Relaxed surfaces of LiSiON (Pca21)

Miller indices refer to the conventional cell with roughly a = 5.2 Å, b = 6.4 Å, c = 4.7 Å. A slab's termination, or an adsorbate's site, needn't be the most stable one. Unless it was free, the lattice is the bulk crystal's, which may come from another functional.

A (010) slab (8 Li, 8 N, 8 O and 8 Si atoms), relaxed in r2SCAN:
32
Lattice="4.7468 0 0 0 5.1863 0 0 0 25.3186" pbc="T T F"
Li 0.072 0.525 7.167
Li 2.445 2.068 7.167
O 1.958 0.24 7.309
O 4.331 2.353 7.309
Si 4.722 3.006 8.711
Si 2.348 4.773 8.711
N 1.709 3.155 8.936
N 4.082 4.624 8.936
N 1.706 0.561 10.04
N 4.079 2.032 10.04
Si 4.723 0.419 10.258
Si 2.35 2.174 10.258
O 1.959 2.805 11.673
O 4.332 4.974 11.673
Li 0.033 3.097 11.939
Li 2.406 4.683 11.939
Li 0.033 0.504 13.38
Li 2.406 2.089 13.38
O 1.959 0.212 13.645
O 4.332 2.381 13.645
Si 4.723 3.012 15.06
Si 2.35 4.767 15.06
N 1.706 3.154 15.279
N 4.079 4.625 15.279
N 1.709 0.562 16.382
N 4.082 2.031 16.382
Si 4.722 0.413 16.607
Si 2.348 2.18 16.607
O 1.958 2.834 18.01
O 4.331 4.946 18.01
Li 0.072 3.118 18.152
Li 2.445 4.661 18.152
